Relaxed structures from a DFT study of the reaction Si2H6(g) → Si2H5* + H* (dissociative adsorption) at the two atoms of one dimer (bare Si and bare Si) on clean Si(001)-2×1

They can include metastable forms and reference structures, such as a clean host or a free molecule. Learned potentials proposed many of the starting structures, and made any amorphous part.

A slab (H38Si114), relaxed in r2SCAN+rVV10 with the first 64 atoms held:
152
Lattice="15.3748 0 0 0 15.3748 0 0 0 27.5" pbc="T T F"
H 1.922 0.789 6
H 5.766 0.789 6
H 9.609 0.789 6
H 13.453 0.789 6
H 1.922 3.055 6
H 5.766 3.055 6
H 9.609 3.055 6
H 13.453 3.055 6
H 1.922 4.633 6
H 5.766 4.633 6
H 9.609 4.633 6
H 13.453 4.633 6
H 1.922 6.899 6
H 5.766 6.899 6
H 9.609 6.899 6
H 13.453 6.899 6
H 1.922 8.476 6
H 5.766 8.476 6
H 9.609 8.476 6
H 13.453 8.476 6
H 1.922 10.742 6
H 5.766 10.742 6
H 9.609 10.742 6
H 13.453 10.742 6
H 1.922 12.32 6
H 5.766 12.32 6
H 9.609 12.32 6
H 13.453 12.32 6
H 1.922 14.586 6
H 5.766 14.586 6
H 9.609 14.586 6
H 13.453 14.586 6
Si 1.922 1.922 6.968
Si 5.766 1.922 6.968
Si 9.609 1.922 6.968
Si 13.453 1.922 6.968
Si 1.922 5.766 6.968
Si 5.766 5.766 6.968
Si 9.609 5.766 6.968
Si 13.453 5.766 6.968
Si 1.922 9.609 6.968
Si 5.766 9.609 6.968
Si 9.609 9.609 6.968
Si 13.453 9.609 6.968
Si 1.922 13.453 6.968
Si 5.766 13.453 6.968
Si 9.609 13.453 6.968
Si 13.453 13.453 6.968
Si 0 1.922 8.327
Si 3.844 1.922 8.327
Si 7.687 1.922 8.327
Si 11.531 1.922 8.327
Si 0 5.766 8.327
Si 3.844 5.766 8.327
Si 7.687 5.766 8.327
Si 11.531 5.766 8.327
Si 0 9.609 8.327
Si 3.844 9.609 8.327
Si 7.687 9.609 8.327
Si 11.531 9.609 8.327
Si 0 13.453 8.327
Si 3.844 13.453 8.327
Si 7.687 13.453 8.327
Si 11.531 13.453 8.327
Si 3.861 0 9.687
Si 7.625 0 9.684
Si 11.546 0 9.684
Si 15.309 0 9.682
Si 3.911 3.843 9.681
Si 7.673 3.842 9.685
Si 11.592 3.844 9.684
Si 15.358 3.844 9.686
Si 3.863 7.688 9.683
Si 7.623 7.687 9.679
Si 11.546 7.687 9.684
Si 15.31 7.688 9.681
Si 3.908 11.531 9.683
Si 7.67 11.533 9.684
Si 11.591 11.53 9.684
Si 15.357 11.53 9.687
Si 1.889 0.001 10.94
Si 9.581 0 10.944
Si 1.956 3.843 10.938
Si 9.638 3.846 10.947
Si 1.893 7.69 10.934
Si 9.576 7.687 10.936
Si 1.953 11.531 10.942
Si 9.635 11.532 10.943
Si 5.738 -0.001 11.144
Si 13.423 -0.001 11.141
Si 5.797 3.842 11.141
Si 13.48 3.845 11.142
Si 5.738 7.687 11.139
Si 13.425 7.687 11.139
Si 5.795 11.532 11.142
Si 13.478 11.528 11.143
Si 1.922 1.924 12.268
Si 9.614 1.922 12.272
Si 1.931 5.769 12.258
Si 9.611 5.769 12.267
Si 1.923 9.606 12.268
Si 9.604 9.609 12.259
Si 1.921 13.454 12.268
Si 9.612 13.454 12.271
Si 13.45 1.922 12.55
Si 5.778 5.764 12.545
Si 13.45 5.768 12.549
Si 5.776 9.609 12.547
Si 13.45 13.452 12.549
Si 5.768 1.921 12.554
Si 13.446 9.604 12.552
Si 5.769 13.453 12.553
Si 0.103 1.814 13.802
Si 7.798 1.815 13.805
Si 3.738 2.028 13.805
Si 11.428 2.031 13.811
Si 3.749 5.654 13.793
Si 11.411 5.677 13.786
Si 0.114 5.872 13.785
Si 7.8 5.889 13.805
Si 0.104 9.499 13.802
Si 7.8 9.484 13.806
Si 3.746 9.719 13.797
Si 11.4 9.7 13.777
Si 3.738 13.349 13.803
Si 11.426 13.342 13.809
Si 0.103 13.559 13.802
Si 7.799 13.555 13.807
Si 2.844 0.001 14.536
Si 10.549 -0.001 14.546
Si 0.99 3.843 14.53
Si 8.673 3.855 14.523
Si 2.878 7.685 14.528
Si 0.988 11.53 14.534
Si 8.679 11.516 14.527
Si 10.599 7.689 14.695
Si 10.894 3.862 15.243
Si 0.651 7.679 15.245
Si 10.902 11.511 15.245
Si 0.62 -0.001 15.262
Si 3.213 3.847 15.258
Si 8.277 7.686 15.316
Si 3.212 11.53 15.256
Si 8.324 15.373 15.259
H 13.243 8.894 16.29
H 13.901 5.183 16.357
H 11.205 7.593 16.372
Si 12.512 7.938 17.149
Si 13.565 5.899 17.612
H 12.631 5.088 18.429
H 14.794 6.192 18.389
H 11.976 8.623 18.351

A slab (H38Si114), relaxed in r2SCAN+rVV10 with the first 64 atoms held:
152
Lattice="15.3748 0 0 0 15.3748 0 0 0 27.5" pbc="T T F"
H 1.922 0.789 6
H 5.766 0.789 6
H 9.609 0.789 6
H 13.453 0.789 6
H 1.922 3.055 6
H 5.766 3.055 6
H 9.609 3.055 6
H 13.453 3.055 6
H 1.922 4.633 6
H 5.766 4.633 6
H 9.609 4.633 6
H 13.453 4.633 6
H 1.922 6.899 6
H 5.766 6.899 6
H 9.609 6.899 6
H 13.453 6.899 6
H 1.922 8.476 6
H 5.766 8.476 6
H 9.609 8.476 6
H 13.453 8.476 6
H 1.922 10.742 6
H 5.766 10.742 6
H 9.609 10.742 6
H 13.453 10.742 6
H 1.922 12.32 6
H 5.766 12.32 6
H 9.609 12.32 6
H 13.453 12.32 6
H 1.922 14.586 6
H 5.766 14.586 6
H 9.609 14.586 6
H 13.453 14.586 6
Si 1.922 1.922 6.968
Si 5.766 1.922 6.968
Si 9.609 1.922 6.968
Si 13.453 1.922 6.968
Si 1.922 5.766 6.968
Si 5.766 5.766 6.968
Si 9.609 5.766 6.968
Si 13.453 5.766 6.968
Si 1.922 9.609 6.968
Si 5.766 9.609 6.968
Si 9.609 9.609 6.968
Si 13.453 9.609 6.968
Si 1.922 13.453 6.968
Si 5.766 13.453 6.968
Si 9.609 13.453 6.968
Si 13.453 13.453 6.968
Si 0 1.922 8.327
Si 3.844 1.922 8.327
Si 7.687 1.922 8.327
Si 11.531 1.922 8.327
Si 0 5.766 8.327
Si 3.844 5.766 8.327
Si 7.687 5.766 8.327
Si 11.531 5.766 8.327
Si 0 9.609 8.327
Si 3.844 9.609 8.327
Si 7.687 9.609 8.327
Si 11.531 9.609 8.327
Si 0 13.453 8.327
Si 3.844 13.453 8.327
Si 7.687 13.453 8.327
Si 11.531 13.453 8.327
Si 3.86 0 9.685
Si 7.626 0 9.683
Si 11.548 -0.001 9.686
Si 15.31 0 9.683
Si 3.91 3.844 9.682
Si 7.674 3.844 9.687
Si 11.593 3.844 9.685
Si 15.358 3.844 9.687
Si 3.862 7.686 9.683
Si 7.623 7.687 9.68
Si 11.546 7.688 9.685
Si 15.31 7.687 9.68
Si 3.908 11.531 9.681
Si 7.669 11.533 9.683
Si 11.591 11.531 9.684
Si 15.357 11.532 9.685
Si 1.89 -0.001 10.941
Si 9.58 0.001 10.944
Si 1.955 3.842 10.941
Si 9.641 3.85 10.95
Si 1.892 7.683 10.934
Si 9.575 7.688 10.939
Si 1.954 11.53 10.939
Si 9.633 11.534 10.941
Si 5.738 0.001 11.14
Si 13.424 0 11.144
Si 5.796 3.846 11.142
Si 13.48 3.843 11.144
Si 5.738 7.685 11.139
Si 13.425 7.687 11.139
Si 5.794 11.528 11.141
Si 13.48 11.533 11.141
Si 1.924 1.92 12.268
Si 9.611 1.922 12.27
Si 1.924 5.766 12.266
Si 9.611 5.772 12.275
Si 1.925 9.604 12.258
Si 9.6 9.614 12.257
Si 1.922 13.451 12.269
Si 9.608 13.453 12.273
Si 5.77 1.923 12.549
Si 5.773 9.605 12.549
Si 13.451 9.609 12.545
Si 5.766 13.452 12.545
Si 13.453 1.92 12.555
Si 5.776 5.768 12.551
Si 13.45 5.767 12.55
Si 13.453 13.453 12.553
Si 0.109 1.812 13.805
Si 7.797 1.819 13.803
Si 3.742 2.03 13.801
Si 11.425 2.029 13.809
Si 3.742 5.661 13.801
Si 11.416 5.672 13.793
Si 0.105 5.869 13.797
Si 7.8 5.889 13.814
Si 0.11 9.499 13.788
Si 7.796 9.48 13.808
Si 3.74 9.711 13.796
Si 11.403 9.704 13.761
Si 3.741 13.345 13.8
Si 11.426 13.348 13.809
Si 0.108 13.557 13.806
Si 7.789 13.557 13.804
Si 2.863 0 14.538
Si 10.533 0.001 14.543
Si 0.994 3.842 14.534
Si 8.678 3.855 14.529
Si 2.854 7.686 14.541
Si 0.995 11.526 14.532
Si 8.661 11.518 14.522
Si 10.617 7.696 14.694
Si 10.9 3.856 15.247
Si 10.888 11.512 15.231
Si 8.307 0 15.26
Si 3.218 3.846 15.258
Si 0.619 7.687 15.254
Si 8.298 7.686 15.317
Si 3.22 11.526 15.255
Si 0.639 15.373 15.262
H 11.576 7.693 16.204
H 13.826 10.267 16.214
Si 11.598 8.429 17.581
Si 13.402 9.931 17.596
H 10.267 9.055 17.724
H 14.534 9.313 18.33
H 12.945 11.153 18.301
H 11.731 7.275 18.504

A slab (H38Si114), relaxed in r2SCAN+rVV10 with the first 64 atoms held:
152
Lattice="15.3748 0 0 0 15.3748 0 0 0 27.5" pbc="T T F"
H 1.922 0.789 6
H 5.766 0.789 6
H 9.609 0.789 6
H 13.453 0.789 6
H 1.922 3.055 6
H 5.766 3.055 6
H 9.609 3.055 6
H 13.453 3.055 6
H 1.922 4.633 6
H 5.766 4.633 6
H 9.609 4.633 6
H 13.453 4.633 6
H 1.922 6.899 6
H 5.766 6.899 6
H 9.609 6.899 6
H 13.453 6.899 6
H 1.922 8.476 6
H 5.766 8.476 6
H 9.609 8.476 6
H 13.453 8.476 6
H 1.922 10.742 6
H 5.766 10.742 6
H 9.609 10.742 6
H 13.453 10.742 6
H 1.922 12.32 6
H 5.766 12.32 6
H 9.609 12.32 6
H 13.453 12.32 6
H 1.922 14.586 6
H 5.766 14.586 6
H 9.609 14.586 6
H 13.453 14.586 6
Si 1.922 1.922 6.968
Si 5.766 1.922 6.968
Si 9.609 1.922 6.968
Si 13.453 1.922 6.968
Si 1.922 5.766 6.968
Si 5.766 5.766 6.968
Si 9.609 5.766 6.968
Si 13.453 5.766 6.968
Si 1.922 9.609 6.968
Si 5.766 9.609 6.968
Si 9.609 9.609 6.968
Si 13.453 9.609 6.968
Si 1.922 13.453 6.968
Si 5.766 13.453 6.968
Si 9.609 13.453 6.968
Si 13.453 13.453 6.968
Si 0 1.922 8.327
Si 3.844 1.922 8.327
Si 7.687 1.922 8.327
Si 11.531 1.922 8.327
Si 0 5.766 8.327
Si 3.844 5.766 8.327
Si 7.687 5.766 8.327
Si 11.531 5.766 8.327
Si 0 9.609 8.327
Si 3.844 9.609 8.327
Si 7.687 9.609 8.327
Si 11.531 9.609 8.327
Si 0 13.453 8.327
Si 3.844 13.453 8.327
Si 7.687 13.453 8.327
Si 11.531 13.453 8.327
Si 3.86 0 9.686
Si 7.625 0 9.684
Si 11.546 -0.001 9.685
Si 15.309 0 9.682
Si 3.909 3.844 9.68
Si 7.674 3.844 9.686
Si 11.597 3.843 9.68
Si 15.359 3.844 9.685
Si 3.861 7.687 9.686
Si 7.626 7.687 9.684
Si 11.549 7.688 9.683
Si 15.31 7.687 9.682
Si 3.907 11.531 9.682
Si 7.669 11.531 9.685
Si 11.593 11.531 9.682
Si 15.357 11.531 9.685
Si 1.889 0 10.94
Si 9.58 0.002 10.946
Si 1.955 3.844 10.938
Si 9.645 3.845 10.939
Si 1.891 7.686 10.94
Si 9.584 7.686 10.942
Si 1.952 11.531 10.94
Si 9.638 11.532 10.942
Si 5.737 -0.001 11.143
Si 13.422 0.002 11.141
Si 5.793 3.844 11.139
Si 13.481 3.843 11.14
Si 5.738 7.687 11.143
Si 13.423 7.685 11.14
Si 5.792 11.533 11.142
Si 13.48 11.532 11.14
Si 1.92 1.923 12.267
Si 9.611 1.924 12.266
Si 1.923 5.764 12.268
Si 9.619 5.768 12.264
Si 1.918 9.608 12.267
Si 9.607 9.609 12.266
Si 1.918 13.453 12.268
Si 9.607 13.452 12.27
Si 5.765 1.924 12.549
Si 13.444 1.923 12.549
Si 13.446 5.764 12.55
Si 13.45 9.608 12.546
Si 13.448 13.454 12.547
Si 5.768 5.763 12.55
Si 5.761 9.611 12.55
Si 5.764 13.452 12.554
Si 0.1 1.813 13.799
Si 7.806 1.827 13.777
Si 3.736 2.028 13.802
Si 11.42 2.043 13.809
Si 11.425 5.642 13.815
Si 3.74 5.656 13.806
Si 0.103 5.87 13.798
Si 7.815 5.859 13.77
Si 0.101 9.497 13.8
Si 7.789 9.508 13.8
Si 3.732 9.717 13.804
Si 11.423 9.713 13.799
Si 3.733 13.344 13.806
Si 11.422 13.351 13.803
Si 0.1 13.561 13.801
Si 7.792 13.561 13.809
Si 2.847 0 14.535
Si 10.54 0.011 14.527
Si 0.983 3.84 14.537
Si 2.847 7.685 14.534
Si 10.547 7.677 14.524
Si 0.976 11.53 14.537
Si 8.684 11.534 14.539
Si 8.607 3.842 14.689
Si 8.316 0.017 15.241
Si 8.316 7.68 15.23
Si 0.622 0.001 15.261
Si 3.21 3.841 15.264
Si 10.925 3.839 15.312
Si 0.622 7.682 15.262
Si 3.199 11.53 15.262
Si 10.909 11.53 15.257
H 7.851 3.678 16.284
H 6.098 5.331 16.512
Si 7.088 4.574 17.31
H 9.913 5.988 17.695
H 6.41 3.517 18.101
Si 8.692 5.794 18.506
H 8.095 7.09 18.903
H 9.019 4.996 19.716
